Relaxed structures from a DFT study of interstitial H near the interface of monoclinic HfO2(001) on amorphous SiO2

They can include metastable forms and reference structures, such as a clean host or a free molecule. Learned potentials proposed many of the starting structures, and made any amorphous part.

A periodic cell (HHf50O178Si39, charge +1), relaxed in r2SCAN:
268
Lattice="11.4649 0 0 0.1224 11.5557 0 0 0 26.6217" pbc="T T T"
O 2.459 2.262 0.042
O 10.636 1.719 0.061
O 0.447 4.111 0.078
O 2.856 8.639 0.086
O 7.91 8.796 0.097
O 3.414 11.295 0.053
O 1.181 6.733 0.182
O 6.22 4.188 0.275
O 9.632 5.328 0.544
O 0.562 9.319 0.496
O 7.409 0.267 0.641
O 5.391 6.996 0.838
Hf 5.634 11.383 0.755
Hf 3.474 6.786 1.006
Hf 9.973 9.014 0.951
Hf 7.823 4.5 1.246
Hf 0.766 2.269 1.26
Hf 9.122 0.769 1.367
Hf 4.888 3.257 1.464
Hf 2.396 10.103 1.543
Hf 0.121 5.614 1.59
O 3.604 4.838 1.681
Hf 6.818 7.954 1.683
O 1.233 0.357 1.761
O 8.354 2.685 1.776
O 5.89 9.708 1.904
O 10.64 7.374 1.997
O 5.522 1.458 2.399
O 10.142 10.684 2.36
O 7.752 6.154 2.48
O 0.902 3.807 2.555
O 3.301 8.376 2.562
O 10.801 1.751 2.74
O 8.615 8.667 2.714
O 3.913 10.989 2.706
O 6.326 4.004 2.82
O 1.751 6.283 2.769
O 3.49 2.809 3.135
O 10.327 5.131 3.231
O 8.174 0.556 3.27
O 1.259 9.751 3.26
O 5.915 7.588 3.528
Hf 0.218 0.016 3.651
Hf 7.178 2.265 3.712
Hf 2.624 4.601 3.691
Hf 9.501 6.987 3.723
Hf 4.858 9.354 3.751
Hf 3.983 1.054 4.026
Hf 1.788 7.943 4.136
Hf 8.68 10.296 4.095
Hf 10.863 3.363 4.171
Hf 6.336 5.696 4.202
O 1.951 0.77 4.402
O 4.335 5.363 4.446
O 8.869 3.045 4.506
O 6.668 10.045 4.453
O 11.247 7.556 4.554
O 5.882 1.318 5.04
O 10.562 10.562 5.028
O 1.327 3.639 5.09
O 8.24 5.94 5.128
O 3.663 8.25 5.152
O 11.169 1.477 5.332
O 4.38 10.734 5.327
O 6.618 3.786 5.386
O 2.075 6.081 5.394
O 8.968 8.396 5.369
O 3.607 2.075 5.866
O 1.377 8.98 5.909
O 8.292 11.305 5.918
O 10.51 4.385 5.963
O 5.963 6.582 6.059
Hf 1.606 1.736 6.289
Hf 10.866 8.619 6.349
Hf 6.293 10.962 6.303
Hf 8.489 4.059 6.368
Hf 3.93 6.355 6.381
Hf 9.917 0.419 6.714
Hf 5.329 2.753 6.723
Hf 3.121 9.655 6.749
Hf 0.787 5.067 6.795
Hf 7.714 7.349 6.804
O 2.163 11.453 7.039
O 8.98 2.237 7.128
O 4.376 4.535 7.134
O 6.725 9.122 7.093
O 11.332 6.86 7.232
O 10.894 10.275 7.633
O 6.219 1.046 7.656
O 1.663 3.349 7.703
O 8.587 5.65 7.776
O 4.014 7.95 7.76
O 0.112 1.287 7.945
O 4.791 10.517 7.925
O 7.024 3.624 7.997
O 2.454 5.915 8.035
O 9.361 8.191 8.031
O 8.837 0.079 8.515
O 4.277 2.425 8.528
O 2.016 9.297 8.5
O 11.169 4.709 8.621
O 6.679 7.034 8.684
Hf 7.921 1.871 8.913
Hf 1.099 11.114 8.883
Hf 3.331 4.208 8.983
Hf 5.674 8.806 8.95
Hf 10.239 6.514 9.082
Hf 4.71 0.596 9.291
Hf 0.17 2.893 9.378
Hf 9.388 9.83 9.364
Hf 7.108 5.206 9.452
Hf 2.502 7.555 9.464
O 2.715 0.246 9.669
O 7.399 9.535 9.724
O 9.646 2.437 9.866
O 5.101 4.885 9.863
O 0.539 7.096 9.924
O 11.27 10.129 10.199
O 6.599 0.839 10.253
O 2.034 3.175 10.3
O 8.978 5.376 10.403
O 4.441 7.733 10.39
O 0.469 0.991 10.545
O 7.342 3.29 10.539
O 5.143 10.232 10.514
O 2.838 5.603 10.642
O 9.698 7.916 10.729
O 4.324 1.621 11.068
O 2.12 8.837 11.109
O 8.977 10.953 11.137
O 11.263 3.863 11.263
Hf 2.32 1.208 11.537
O 6.722 6.109 11.518
Hf 9.224 3.619 11.6
Hf 4.714 5.913 11.644
Hf 7.067 10.458 11.611
Hf 0.121 8.243 11.721
Hf 6.137 2.193 11.803
Hf 10.763 11.533 11.837
Hf 3.865 9.464 11.908
Hf 1.559 4.591 12.047
Hf 8.415 7.024 12.393
O 7.531 8.755 12.372
O 3.036 11.142 12.354
O 5.014 3.853 12.498
O 1.47 6.875 12.582
O 11.013 9.83 12.708
O 9.648 1.655 12.794
O 2.545 2.888 12.848
O 7.22 0.664 12.88
O 4.018 7.704 13.004
O 0.71 0.661 13.145
O 7.615 3.068 13.053
O 9.356 4.935 13.094
O 5.463 10.502 13.095
O 10.485 7.069 13.185
O 3.292 5.388 13.287
O 4.784 1.59 13.608
Si 4 3.097 13.554
Si 2.724 6.884 13.604
Si 8.26 1.701 13.652
O 0.479 4.779 13.669
Si 10.588 5.578 13.953
Si 5.036 0.043 14.252
O 1.611 9.832 14.27
O 8.059 6.923 14.365
Si 0.846 11.3 14.471
O 10.794 11.039 15.038
O 3.876 3.502 15.069
O 2.309 7.412 15.08
O 3.933 11.038 15.102
O 8.217 1.674 15.274
O 6.152 0.244 15.39
O 10.387 5.374 15.55
Si 1.608 8.806 15.543
O 8.953 9.125 15.514
O 1.529 0.426 15.724
Si 8.218 7.681 15.765
O 11.518 8.647 15.938
Si 10.343 9.784 15.978
Si 6.9 1.39 16.233
Si 2.904 11.133 16.33
O 6.009 2.748 16.419
O 6.763 7.885 16.419
Si 4.614 3.588 16.491
O 2.432 9.609 16.701
O 4.785 5.169 16.768
O 9.03 6.925 16.98
Si 10.239 5.86 17.084
O 3.558 2.984 17.543
O 10.211 10.338 17.473
O 3.418 0.333 17.598
O 0.153 6.558 17.566
O 7.209 0.794 17.703
O 4.56 7.717 17.653
Si 6.065 8.338 17.785
Si 4.196 6.152 17.919
O 6.285 9.928 17.883
O 2.619 5.969 18.116
O 9.981 4.709 18.245
Si 3.092 1.71 18.4
O 1.514 1.739 18.717
Si 7.032 11.098 18.716
Si 1.201 6.351 18.769
Si 10.06 10.584 19.046
O 6.636 7.721 19.194
O 4.97 5.674 19.259
O 10.751 0.366 19.429
O 8.466 10.688 19.366
O 1.345 7.701 19.626
O 3.993 1.755 19.731
Si 10.687 4.385 19.702
O 0.638 5.176 19.731
Si 0.377 1.474 19.846
O 10.736 9.361 19.875
O 5.978 11.427 19.895
O 10.991 2.832 19.996
Si 6.126 6.457 20.058
O 7.367 5.484 20.354
O 1.792 10.124 20.415
Si 0.711 8.905 20.466
Si 4.812 0.779 20.713
O 9.775 4.858 20.968
O 1.172 0.999 21.204
O 5.432 6.833 21.498
O 3.786 11.51 21.535
Si 8.305 5.021 21.583
Si 2.179 11.22 21.554
O 5.784 1.667 21.653
O 5.174 4.19 21.913
O 0.516 8.471 22.025
O 7.703 3.598 22.167
Si 6.197 3.026 22.381
Si 5.001 5.677 22.534
O 8.24 6.173 22.752
O 1.717 10.571 22.986
O 3.497 5.742 23.084
Si 0.714 9.33 23.38
O 5.929 5.749 23.863
O 10.745 9.833 23.918
O 5.951 2.683 23.971
Si 7.303 6.569 24.034
O 9.97 0.714 24.313
O 6.965 8.122 24.291
O 11.415 2.865 24.435
O 1.571 4.858 24.408
O 3.592 1.27 24.496
O 8.207 10.336 24.459
Si 3.09 5.285 24.564
O 1.301 8.401 24.575
O 10.526 5.345 24.729
Si 9.723 10.744 24.756
Si 4.755 2.328 24.941
Si 11.137 1.446 25.122
O 3.762 3.738 25.123
Si 0.24 4.314 25.084
O 1.07 0.59 25.272
Si 7.2 9.38 25.306
O 8.057 6.036 25.375
O 3.513 6.245 25.707
Si 2.608 0.87 25.751
H 3.039 3.32 25.762
Si 9.626 6.198 25.764
O 5.901 10.203 25.765
O 10.143 7.69 25.967
Si 1.355 8.229 26.175
O 5.129 1.861 26.443
O 9.9 10.738 26.379

A periodic cell (HHf50O178Si39, charge +1), relaxed in r2SCAN:
268
Lattice="11.4649 0 0 0.1224 11.5557 0 0 0 26.6217" pbc="T T T"
O 10.553 1.747 0.037
O 0.985 6.634 0.088
O 2.797 8.463 0.086
O 7.865 8.835 0.117
O 6.103 4.01 0.237
O 9.61 5.306 0.531
O 0.519 9.259 0.5
O 7.443 0.283 0.607
O 2.715 2.615 0.619
O 5.476 6.994 0.658
Hf 5.719 11.421 0.746
Hf 3.592 6.724 0.944
Hf 9.934 9.014 0.978
Hf 0.763 2.237 1.195
Hf 7.699 4.475 1.185
Hf 9.144 0.797 1.392
Hf 4.701 3.159 1.391
Hf 2.347 10.095 1.429
Hf 0.082 5.553 1.569
O 1.199 0.333 1.7
Hf 6.818 7.936 1.679
O 8.341 2.708 1.76
O 3.719 4.924 1.853
O 5.901 9.702 1.888
O 10.589 7.341 1.969
O 5.513 1.463 2.338
O 7.73 6.143 2.441
O 10.124 10.687 2.366
O 0.883 3.77 2.526
O 3.3 8.376 2.52
O 3.892 11.031 2.51
O 10.803 1.734 2.705
O 1.686 6.276 2.746
O 8.594 8.662 2.712
O 6.309 4.016 2.791
O 3.529 2.833 3.228
O 10.317 5.116 3.24
O 1.253 9.742 3.189
O 8.14 0.561 3.252
O 5.836 7.551 3.463
Hf 0.339 11.549 3.623
Hf 7.152 2.302 3.679
Hf 2.619 4.628 3.688
Hf 9.49 6.965 3.707
Hf 4.819 9.346 3.674
Hf 3.968 1.038 3.991
Hf 1.776 7.936 4.082
Hf 8.656 10.302 4.085
Hf 10.859 3.348 4.15
Hf 6.311 5.67 4.173
O 1.945 0.757 4.363
O 6.645 10.011 4.433
O 8.86 3.026 4.494
O 4.324 5.349 4.499
O 11.23 7.565 4.522
O 5.864 1.309 4.996
O 10.546 10.557 5.007
O 1.313 3.628 5.082
O 8.215 5.926 5.102
O 3.645 8.243 5.119
O 4.342 10.728 5.242
O 11.162 1.462 5.307
O 6.605 3.773 5.366
O 2.057 6.08 5.373
O 8.955 8.386 5.359
O 3.598 2.025 5.873
O 10.499 4.376 5.948
O 1.359 8.989 5.859
O 8.271 11.299 5.902
O 5.955 6.595 6.037
Hf 1.595 1.733 6.268
Hf 8.481 4.053 6.344
Hf 10.857 8.615 6.322
Hf 6.266 10.958 6.258
Hf 3.924 6.351 6.364
Hf 9.905 0.415 6.691
Hf 5.311 2.745 6.701
Hf 3.1 9.647 6.708
Hf 0.776 5.059 6.774
Hf 7.701 7.346 6.782
O 2.138 11.441 7.009
O 8.977 2.235 7.116
O 4.372 4.531 7.133
O 6.72 9.128 7.079
O 11.321 6.855 7.209
O 6.21 1.044 7.627
O 10.88 10.273 7.611
O 1.656 3.343 7.69
O 4.003 7.958 7.74
O 8.578 5.649 7.759
O 0.1 1.285 7.928
O 4.772 10.523 7.875
O 7.02 3.624 7.982
O 2.445 5.913 8.017
O 9.354 8.188 8.023
O 8.828 0.079 8.498
O 4.277 2.428 8.521
O 1.994 9.287 8.463
O 11.16 4.706 8.607
O 6.666 7.033 8.67
Hf 7.917 1.873 8.896
Hf 5.665 8.807 8.918
Hf 1.089 11.108 8.857
Hf 3.325 4.208 8.968
Hf 10.232 6.513 9.064
Hf 4.704 0.592 9.262
Hf 9.378 9.831 9.341
Hf 0.159 2.89 9.363
Hf 7.107 5.204 9.432
Hf 2.493 7.554 9.438
O 2.707 0.244 9.644
O 7.391 9.527 9.714
O 9.637 2.439 9.866
O 5.101 4.889 9.854
O 0.529 7.101 9.903
O 6.591 0.839 10.23
O 11.258 10.126 10.179
O 2.023 3.173 10.288
O 8.972 5.375 10.396
O 4.432 7.734 10.372
O 0.463 0.989 10.529
O 7.336 3.295 10.527
O 5.132 10.234 10.48
O 2.832 5.6 10.622
O 9.689 7.91 10.731
O 4.318 1.612 11.051
O 2.11 8.843 11.079
O 8.967 10.957 11.118
O 11.255 3.87 11.255
Hf 2.316 1.207 11.514
O 6.724 6.123 11.532
Hf 9.219 3.638 11.598
Hf 4.716 5.919 11.624
Hf 7.06 10.459 11.586
Hf 0.115 8.248 11.699
Hf 6.13 2.195 11.779
Hf 10.752 11.538 11.817
Hf 3.854 9.465 11.877
Hf 1.554 4.592 12.028
O 3.018 11.137 12.336
Hf 8.423 7.044 12.406
O 7.537 8.77 12.38
O 5.008 3.85 12.48
O 1.469 6.874 12.551
O 11.005 9.836 12.692
O 9.639 1.653 12.787
O 2.539 2.887 12.835
O 7.206 0.666 12.862
O 7.607 3.072 13.04
O 4.004 7.72 12.993
O 0.694 0.661 13.139
O 9.363 4.934 13.128
O 5.452 10.503 13.066
O 10.5 7.071 13.178
O 3.295 5.394 13.268
Si 3.995 3.096 13.536
O 4.774 1.588 13.596
Si 8.247 1.701 13.634
Si 2.715 6.886 13.581
O 0.489 4.782 13.664
Si 10.606 5.591 13.966
Si 5.024 0.038 14.226
O 1.587 9.825 14.262
O 8.134 6.988 14.404
Si 0.825 11.295 14.458
O 10.775 11.038 15.04
O 3.884 3.506 15.053
O 2.279 7.398 15.059
O 3.919 11.027 15.075
O 8.196 1.669 15.259
O 6.132 0.229 15.378
Si 1.587 8.793 15.526
O 10.474 5.43 15.586
O 1.515 0.409 15.719
O 8.923 9.182 15.698
Si 8.251 7.687 15.835
O 11.498 8.649 15.942
Si 10.36 9.82 16.038
Si 6.888 1.37 16.219
Si 2.894 11.109 16.303
O 5.99 2.72 16.438
Si 4.597 3.569 16.486
O 6.78 7.766 16.487
O 2.426 9.586 16.683
O 4.748 5.146 16.795
O 9.084 6.932 17.037
Si 10.314 5.897 17.128
O 3.525 2.948 17.518
O 10.385 10.431 17.529
O 3.414 0.291 17.582
O 7.225 0.754 17.68
O 0.197 6.64 17.652
O 4.578 7.686 17.723
Si 6.102 8.267 17.848
O 6.383 9.85 17.888
Si 4.207 6.12 17.974
O 2.631 5.975 18.222
O 10.074 4.742 18.3
Si 3.127 1.667 18.392
Si 7.092 11.054 18.696
O 1.573 1.685 18.816
Si 1.235 6.437 18.864
Si 10.142 10.656 19.092
O 4.998 5.603 19.286
O 6.637 7.667 19.279
O 8.541 10.699 19.357
O 10.783 0.441 19.579
O 4.078 1.713 19.687
O 1.446 7.809 19.7
Si 10.726 4.46 19.791
O 0.628 5.33 19.875
O 10.848 9.456 19.942
O 6.02 11.341 19.873
Si 0.438 1.533 19.954
O 11.121 2.921 20.084
Si 6.12 6.39 20.13
O 7.358 5.418 20.437
Si 0.811 9.008 20.536
O 1.914 10.211 20.621
Si 4.947 0.794 20.675
O 9.766 4.857 21.042
O 1.238 1.072 21.349
O 5.981 1.691 21.505
O 3.8 0.04 21.602
O 5.393 6.746 21.555
Si 8.299 5.002 21.682
Si 2.333 11.366 21.657
O 5.169 4.102 22.014
O 0.628 8.647 22.113
O 7.722 3.601 22.324
Si 6.231 2.957 22.457
Si 4.963 5.596 22.612
O 8.221 6.186 22.817
O 3.465 5.697 23.151
O 1.928 10.753 23.308
Si 0.733 9.393 23.511
O 5.899 2.375 23.944
O 5.91 5.687 23.926
O 10.831 10.051 23.96
Si 7.256 6.538 24.093
O 3.485 1.069 24.193
O 9.714 0.784 24.332
O 1.504 4.641 24.272
O 6.885 8.085 24.335
O 10.891 3.075 24.36
O 8.21 10.237 24.445
Si 3.046 4.989 24.55
O 1.282 8.401 24.616
O 10.57 5.57 24.723
Si 2.286 0.182 24.8
Si 4.576 2.14 24.83
Si 9.655 10.796 24.803
O 3.756 3.541 24.881
O 0.914 1.029 25.001
Si 10.86 1.641 25.043
Si 0.133 4.375 25.021
Si 7.152 9.357 25.318
O 8.015 6.013 25.439
O 5.866 10.223 25.737
O 3.355 5.901 25.799
Si 9.593 6.25 25.803
O 10.029 7.774 25.958
O 2.781 10.97 26.122
Si 1.279 8.127 26.213
O 4.926 1.612 26.33
H 2.723 3.025 26.358
O 9.888 10.76 26.403
O 0.424 4.036 26.608

A periodic cell (HHf50O178Si39, charge +1), relaxed in r2SCAN:
268
Lattice="11.4649 0 0 0.1224 11.5557 0 0 0 26.6217" pbc="T T T"
O 3.372 11.307 0.021
O 10.554 1.739 0.059
O 2.491 2.26 0.114
O 0.484 4.074 0.069
O 2.844 8.639 0.09
O 7.903 8.802 0.1
O 1.146 6.735 0.179
O 6.279 4.191 0.282
O 9.664 5.328 0.518
O 0.559 9.327 0.5
O 7.382 0.262 0.625
Hf 5.61 11.393 0.739
O 5.399 6.997 0.816
Hf 3.485 6.774 0.972
Hf 9.969 9.017 0.956
Hf 0.655 2.246 1.29
Hf 7.868 4.502 1.262
Hf 9.079 0.752 1.369
Hf 4.925 3.271 1.449
Hf 2.381 10.096 1.541
Hf 0.127 5.611 1.587
O 3.608 4.828 1.665
Hf 6.812 7.96 1.677
O 1.217 0.374 1.75
O 8.355 2.674 1.793
O 5.881 9.714 1.899
O 10.636 7.369 1.998
O 5.529 1.467 2.398
O 10.136 10.688 2.366
O 7.757 6.166 2.476
O 0.885 3.792 2.559
O 3.287 8.384 2.561
O 8.611 8.668 2.715
O 3.906 11.003 2.679
O 10.768 1.746 2.753
O 6.344 4.011 2.827
O 1.748 6.272 2.768
O 3.506 2.816 3.134
O 10.308 5.122 3.218
O 8.149 0.543 3.269
O 1.25 9.755 3.257
O 5.901 7.587 3.519
Hf 0.208 0.007 3.662
Hf 7.171 2.265 3.718
Hf 2.628 4.592 3.683
Hf 9.497 6.987 3.721
Hf 4.849 9.357 3.738
Hf 3.981 1.059 4.016
Hf 1.788 7.935 4.133
Hf 8.671 10.291 4.101
Hf 10.855 3.374 4.189
Hf 6.333 5.7 4.199
O 1.944 0.774 4.391
O 4.331 5.363 4.443
O 8.866 3.038 4.518
O 6.661 10.036 4.455
O 11.245 7.551 4.552
O 5.874 1.315 5.04
O 10.556 10.561 5.031
O 1.325 3.644 5.092
O 8.235 5.939 5.126
O 3.66 8.248 5.149
O 11.165 1.477 5.333
O 4.37 10.735 5.314
O 6.612 3.784 5.39
O 2.072 6.085 5.393
O 8.965 8.395 5.369
O 3.601 2.074 5.862
O 1.372 8.982 5.901
O 8.285 11.305 5.919
O 10.505 4.395 5.964
O 5.96 6.583 6.056
Hf 1.604 1.735 6.288
Hf 10.864 8.616 6.348
Hf 6.284 10.96 6.299
Hf 8.479 4.059 6.373
Hf 3.928 6.355 6.379
Hf 9.91 0.419 6.718
Hf 5.322 2.751 6.724
Hf 3.117 9.654 6.744
Hf 0.789 5.069 6.798
Hf 7.71 7.349 6.805
O 2.157 11.451 7.033
O 8.979 2.239 7.133
O 4.37 4.534 7.132
O 6.721 9.121 7.092
O 11.332 6.861 7.234
O 10.889 10.273 7.632
O 6.215 1.044 7.655
O 1.659 3.347 7.702
O 8.582 5.649 7.777
O 4.01 7.949 7.757
O 0.108 1.285 7.945
O 4.784 10.516 7.918
O 7.019 3.623 7.999
O 2.45 5.913 8.034
O 9.357 8.189 8.029
O 8.834 0.079 8.516
O 4.271 2.423 8.526
O 2.01 9.294 8.494
O 11.166 4.708 8.62
O 6.674 7.033 8.683
Hf 7.916 1.87 8.916
Hf 5.67 8.805 8.948
Hf 1.094 11.112 8.881
Hf 3.327 4.206 8.983
Hf 10.235 6.512 9.083
Hf 4.706 0.594 9.29
Hf 0.165 2.891 9.378
Hf 9.384 9.827 9.364
Hf 7.104 5.205 9.455
Hf 2.498 7.555 9.463
O 2.711 0.245 9.665
O 7.394 9.535 9.72
O 9.642 2.434 9.867
O 5.097 4.882 9.862
O 0.536 7.094 9.923
O 11.267 10.128 10.197
O 6.595 0.837 10.252
O 2.03 3.173 10.298
O 8.975 5.376 10.406
O 4.437 7.731 10.387
O 0.465 0.989 10.544
O 7.339 3.289 10.541
O 5.138 10.23 10.509
O 2.834 5.601 10.639
O 9.695 7.917 10.724
O 4.32 1.618 11.066
O 2.116 8.836 11.105
O 8.973 10.95 11.135
O 11.259 3.86 11.262
Hf 2.316 1.206 11.536
O 6.717 6.105 11.516
Hf 9.22 3.616 11.604
Hf 4.708 5.91 11.644
Hf 7.063 10.456 11.608
Hf 0.118 8.242 11.719
Hf 6.133 2.189 11.804
Hf 10.758 11.532 11.836
Hf 3.862 9.461 11.906
Hf 1.556 4.589 12.045
O 3.031 11.138 12.349
Hf 8.412 7.02 12.392
O 7.525 8.751 12.366
O 5.009 3.85 12.495
O 1.467 6.873 12.578
O 11.006 9.827 12.704
O 9.643 1.653 12.794
O 2.541 2.885 12.847
O 7.216 0.66 12.878
O 4.013 7.701 13.001
O 0.706 0.657 13.143
O 7.611 3.064 13.055
O 9.354 4.93 13.097
O 5.458 10.499 13.09
O 10.482 7.065 13.177
O 3.288 5.386 13.284
O 4.78 1.586 13.606
Si 3.997 3.093 13.553
Si 2.719 6.881 13.603
Si 8.255 1.696 13.654
O 0.477 4.777 13.666
Si 10.587 5.578 13.952
Si 5.031 0.037 14.25
O 1.604 9.827 14.266
O 8.06 6.921 14.361
Si 0.84 11.296 14.47
O 10.787 11.036 15.035
O 3.876 3.502 15.066
O 2.299 7.407 15.076
O 3.925 11.032 15.095
O 8.211 1.666 15.275
O 6.146 0.236 15.388
O 10.395 5.383 15.549
Si 1.599 8.801 15.54
O 8.943 9.124 15.512
O 1.524 0.419 15.722
Si 8.213 7.677 15.763
O 11.508 8.645 15.932
Si 10.334 9.783 15.976
Si 6.894 1.38 16.236
Si 2.899 11.125 16.326
O 6.004 2.738 16.419
O 6.756 7.866 16.414
Si 4.611 3.582 16.491
O 2.425 9.602 16.697
O 4.783 5.161 16.77
O 9.029 6.926 16.978
Si 10.242 5.866 17.084
O 3.55 2.974 17.535
O 10.203 10.337 17.471
O 3.418 0.323 17.591
O 0.149 6.572 17.573
O 7.202 0.781 17.703
O 4.558 7.707 17.657
Si 6.068 8.319 17.788
Si 4.192 6.144 17.923
O 6.298 9.907 17.879
O 2.613 5.969 18.109
O 9.987 4.708 18.236
Si 3.09 1.7 18.395
O 1.512 1.725 18.71
Si 7.028 11.083 18.718
Si 1.201 6.355 18.772
Si 10.057 10.581 19.046
O 6.638 7.693 19.191
O 4.958 5.659 19.264
O 10.748 0.363 19.429
O 8.464 10.683 19.371
O 1.353 7.702 19.635
O 3.99 1.744 19.724
Si 10.691 4.383 19.695
O 0.641 5.175 19.727
Si 0.375 1.471 19.842
O 10.743 9.36 19.869
O 5.959 11.4 19.885
O 10.993 2.83 19.984
Si 6.127 6.429 20.059
O 7.365 5.446 20.337
O 1.798 10.127 20.428
Si 0.716 8.909 20.469
Si 4.818 0.777 20.709
O 9.78 4.856 20.958
O 1.168 1.003 21.204
O 5.451 6.804 21.502
O 3.787 11.523 21.548
O 5.815 1.667 21.611
Si 8.307 5.008 21.572
Si 2.182 11.231 21.561
O 5.186 4.161 21.968
O 0.512 8.485 22.029
O 7.724 3.589 22.175
Si 6.225 2.994 22.404
Si 5.008 5.662 22.556
O 8.251 6.182 22.722
O 1.709 10.593 23.001
O 3.514 5.773 23.106
Si 0.708 9.342 23.382
O 5.958 5.749 23.871
O 10.737 9.842 23.922
O 6.022 2.56 23.971
Si 7.327 6.572 24.013
O 9.94 0.712 24.306
O 6.977 8.121 24.287
O 11.294 2.909 24.426
O 1.655 4.715 24.407
O 3.572 1.345 24.486
O 8.192 10.342 24.468
Si 3.174 5.194 24.577
O 1.294 8.418 24.578
O 10.631 5.431 24.73
Si 9.708 10.743 24.76
Si 4.762 2.412 24.936
Si 11.066 1.492 25.117
O 3.966 3.823 25.061
Si 0.276 4.324 25.07
O 1.041 0.702 25.3
O 8.108 6.04 25.339
Si 7.188 9.376 25.306
Si 2.61 0.867 25.691
O 3.451 6.246 25.707
Si 9.664 6.223 25.749
O 5.881 10.189 25.767
O 10.143 7.724 25.971
H 2.633 3.087 26.229
Si 1.343 8.227 26.173
O 5.11 1.869 26.443
O 9.89 10.743 26.384
